Relaxed structures from a DFT study of gaseous Ir(C5Me5)(C2H4)2; name: bis(ethylene)(pentamethylcyclopentadienyl)iridium

They can include metastable forms and fragments. An ion may have rearranged or come apart. Learned potentials proposed many of the starting structures.

The neutral form of Ir(C5Me5)(C2H4)2 (14 C, 23 H and 1 Ir atoms, singlet), relaxed in ωB97X-D3(BJ):
38
pbc="F F F"
Ir 0.667 0.346 0.327
C 0.482 -2.804 -0.631
C -0.202 -1.476 -0.486
C -1.027 -1.07 0.632
C -1.308 -1.884 1.861
C -1.578 0.211 0.311
C -2.525 1.007 1.161
C -1.132 0.582 -1.011
C -1.541 1.823 -1.748
C -0.299 -0.464 -1.517
C 0.305 -0.545 -2.888
H 1.38 -2.726 -1.261
H -0.19 -3.544 -1.096
H 0.793 -3.202 0.346
H -1.556 -1.24 2.716
H -0.433 -2.486 2.145
H -2.154 -2.573 1.695
H -2.382 0.788 2.228
H -2.379 2.087 1.019
H -3.572 0.775 0.902
H -2.488 1.661 -2.29
H -0.778 2.123 -2.479
H -1.693 2.667 -1.059
H -0.361 -1.085 -3.583
H 0.489 0.457 -3.301
H 1.269 -1.074 -2.865
C 2.689 -0.137 0.063
C 2.251 -0.537 1.375
H 3.378 0.709 -0.033
H 2.844 -0.904 -0.706
H 2.082 -1.601 1.579
H 2.618 0.012 2.249
C 0.816 1.977 1.652
C 1.243 2.373 0.339
H -0.161 2.31 2.022
H 1.563 1.876 2.446
H 2.305 2.566 0.16
H 0.583 3.001 -0.273

The cation of Ir(C5Me5)(C2H4)2 (14 C, 23 H and 1 Ir atoms, charge +1, doublet), relaxed in ωB97X-D3(BJ):
38
pbc="F F F"
Ir 0.633 0.253 0.473
C 0.386 -2.906 -0.508
C -0.237 -1.545 -0.41
C -1.113 -1.093 0.646
C -1.478 -1.863 1.875
C -1.559 0.237 0.314
C -2.539 1.061 1.093
C -1.032 0.572 -0.988
C -1.339 1.808 -1.772
C -0.229 -0.526 -1.439
C 0.42 -0.621 -2.784
H 1.3 -2.892 -1.118
H -0.315 -3.613 -0.979
H 0.646 -3.301 0.484
H -1.684 -1.196 2.724
H -0.681 -2.56 2.167
H -2.389 -2.454 1.683
H -2.495 0.834 2.167
H -2.361 2.137 0.961
H -3.564 0.849 0.747
H -2.188 1.615 -2.447
H -0.484 2.118 -2.389
H -1.621 2.645 -1.119
H -0.337 -0.905 -3.532
H 0.853 0.34 -3.093
H 1.209 -1.384 -2.807
C 2.63 -0.091 -0.364
C 2.68 -0.208 1.03
H 2.995 0.809 -0.867
H 2.6 -0.99 -0.983
H 2.679 -1.201 1.493
H 3.115 0.593 1.636
C 0.678 1.87 1.914
C 1.118 2.371 0.677
H -0.335 2.089 2.263
H 1.401 1.642 2.703
H 2.185 2.53 0.495
H 0.453 2.977 0.055

The anion of Ir(C5Me5)(C2H4)2 (14 C, 23 H and 1 Ir atoms, charge -1, doublet), relaxed in ωB97X-D3(BJ):
38
pbc="F F F"
Ir 0.732 0.298 0.397
C 0.428 -2.805 -0.619
C -0.217 -1.457 -0.477
C -0.998 -0.99 0.655
C -1.301 -1.764 1.906
C -1.545 0.285 0.263
C -2.421 1.146 1.131
C -1.416 0.447 -1.185
C -1.667 1.724 -1.926
C -0.341 -0.475 -1.523
C 0.263 -0.618 -2.892
H 1.4 -2.731 -1.133
H -0.209 -3.496 -1.202
H 0.612 -3.266 0.363
H -1.499 -1.087 2.75
H -0.447 -2.397 2.194
H -2.187 -2.417 1.779
H -2.259 0.931 2.198
H -2.197 2.214 0.976
H -3.494 0.993 0.908
H -1.869 1.54 -2.996
H -0.796 2.412 -1.871
H -2.541 2.261 -1.52
H -0.392 -1.198 -3.573
H 0.432 0.368 -3.353
H 1.238 -1.127 -2.847
C 2.787 0.003 0.207
C 2.296 -0.79 1.325
H 3.41 0.884 0.424
H 3.109 -0.518 -0.709
H 2.254 -1.882 1.217
H 2.547 -0.478 2.348
C 1.057 1.856 1.724
C 0.979 2.417 0.379
H 0.234 2.058 2.428
H 2.036 1.851 2.229
H 1.895 2.805 -0.087
H 0.086 2.999 0.112
